Relaxed surfaces of Co3Fe2Pd6Sn (P4/mmm)

Miller indices refer to the conventional cell with roughly a = 4.0 Å, c = 20.7 Å. A slab's termination, or an adsorbate's site, needn't be the most stable one. Unless it was free, the lattice is the bulk crystal's, which may come from another functional.

A (001) slab (6 Co, 4 Fe, 12 Pd and 2 Sn atoms, net moment 24.4 μB), relaxed in r2SCAN with the first 12 atoms held:
24
Lattice="4.0035 0 0 0 4.0035 0 0 0 32.9976" pbc="T T F"
Pd 0 0 13.046
Pd 2.002 2.002 13.042
Co 2.002 0 14.693
Co 0 2.002 14.693
Fe 0 0 16.056
Fe 2.002 2.002 16.058
Co 2.002 0 17.488
Co 0 2.002 17.488
Fe 0 0 18.92
Fe 2.002 2.002 18.918
Co 2.002 0 20.283
Co 0 2.002 20.283
Pd 2.002 0 7.242
Pd 0 2.002 7.242
Sn 0 0 9.113
Pd 2.002 2.002 9.156
Pd 2.002 0 11.091
Pd 0 2.002 11.091
Pd 0 0 21.917
Pd 2.002 2.002 21.953
Pd 2.002 0 23.896
Pd 0 2.002 23.896
Sn 0 0 25.751
Pd 2.002 2.002 25.881

A (001) slab (6 Co, 4 Fe, 12 Pd and 2 Sn atoms, net moment 24.5 μB), relaxed in r2SCAN with the first 12 atoms held:
24
Lattice="4.0035 0 0 0 4.0035 0 0 0 33.0413" pbc="T T F"
Fe 0 0 12.109
Fe 2.002 2.002 12.111
Co 2.002 0 13.541
Co 0 2.002 13.541
Fe 0 0 14.973
Fe 2.002 2.002 14.972
Co 2.002 0 16.336
Co 0 2.002 16.336
Pd 0 0 17.983
Pd 2.002 2.002 17.987
Pd 2.002 0 19.942
Pd 0 2.002 19.942
Pd 2.002 0 7.208
Pd 0 2.002 7.208
Pd 0 0 9.108
Pd 2.002 2.002 9.108
Co 2.002 0 10.739
Co 0 2.002 10.739
Sn 0 0 21.807
Pd 2.002 2.002 21.96
Pd 2.002 0 23.91
Pd 0 2.002 23.91
Sn 0 0 25.805
Pd 2.002 2.002 25.905

A (113) slab (24 Co, 16 Fe, 48 Pd and 8 Sn atoms, net moment 99.4 μB), relaxed in r2SCAN with the first 42 atoms held:
96
Lattice="5.6618 0 0 2.8309 22.3709 0 0 0 26.1953" pbc="T T F"
Pd 1.415 10.538 11.009
Pd 4.246 10.538 11.009
Pd 2.831 22.182 11.197
Pd 5.662 22.185 11.198
Sn 2.831 8.211 11.584
Pd 5.662 8.18 11.571
Fe 2.831 15.674 11.587
Fe 5.662 15.672 11.586
Co 4.246 20.121 11.881
Co 7.077 20.121 11.881
Pd 1.415 5.812 12.13
Pd 4.246 5.812 12.13
Co 4.246 13.874 12.378
Co 7.077 13.874 12.378
Pd 2.831 3.444 12.688
Sn 5.662 3.413 12.675
Fe 2.831 18.321 12.673
Fe 5.662 18.322 12.673
Pd 2.831 11.813 13.062
Pd 5.662 11.81 13.061
Pd 1.415 1.086 13.25
Pd 4.246 1.086 13.25
Co 4.246 16.46 13.439
Co 7.077 16.46 13.439
Pd 1.415 9.463 13.628
Pd 4.246 9.463 13.628
Pd 2.831 21.11 13.817
Pd 5.662 21.107 13.816
Pd 2.831 7.105 14.19
Sn 5.662 7.136 14.203
Fe 2.831 14.598 14.205
Fe 5.662 14.599 14.206
Co 4.246 19.046 14.5
Co 7.077 19.046 14.5
Pd 1.415 4.737 14.749
Pd 4.246 4.737 14.749
Co 4.246 12.799 14.997
Co 7.077 12.799 14.997
Sn 2.831 2.338 15.294
Pd 5.662 2.369 15.307
Fe 2.831 17.248 15.292
Fe 5.662 17.246 15.292
Co 4.234 16.013 7.332
Co 7.09 16.013 7.332
Pd 2.831 13.899 7.826
Pd 5.662 13.913 7.815
Co 4.249 18.594 8.299
Co 7.074 18.594 8.299
Pd 4.252 11.585 8.435
Pd 7.072 11.585 8.435
Pd 2.831 9.254 8.978
Sn 5.662 9.259 8.968
Fe 2.831 16.831 9.031
Fe 5.662 16.821 9.024
Co 4.247 21.076 9.361
Co 7.077 21.076 9.361
Pd 1.422 6.896 9.556
Pd 4.24 6.896 9.556
Co 4.247 14.972 9.7
Co 7.076 14.972 9.7
Sn 2.831 4.507 10.056
Pd 5.662 4.513 10.096
Fe 2.831 19.341 10.065
Fe 5.662 19.339 10.065
Pd 2.831 12.898 10.455
Pd 5.662 12.905 10.454
Pd 1.42 2.172 10.639
Pd 4.242 2.172 10.639
Co 4.248 17.516 10.881
Co 7.076 17.516 10.881
Pd 2.831 10.779 15.745
Pd 5.662 10.76 15.73
Pd 1.415 0.022 15.855
Pd 4.247 0.022 15.855
Co 4.244 15.342 16.129
Co 7.08 15.342 16.129
Pd 1.419 8.392 16.22
Pd 4.242 8.392 16.22
Pd 2.831 20.025 16.412
Pd 5.662 20.04 16.412
Fe 5.662 13.423 16.724
Fe 2.831 13.453 16.734
Sn 2.831 6.04 16.818
Pd 5.662 6.037 16.776
Co 4.268 17.946 17.107
Co 7.055 17.946 17.107
Pd 1.422 3.644 17.324
Pd 4.239 3.644 17.324
Pd 2.831 1.271 17.905
Sn 5.662 1.271 17.914
Fe 5.662 16.228 17.871
Fe 2.831 16.295 17.89
Pd 4.233 21.308 18.436
Pd 7.091 21.308 18.436
Pd 5.662 18.973 18.95
Pd 2.831 18.906 18.96
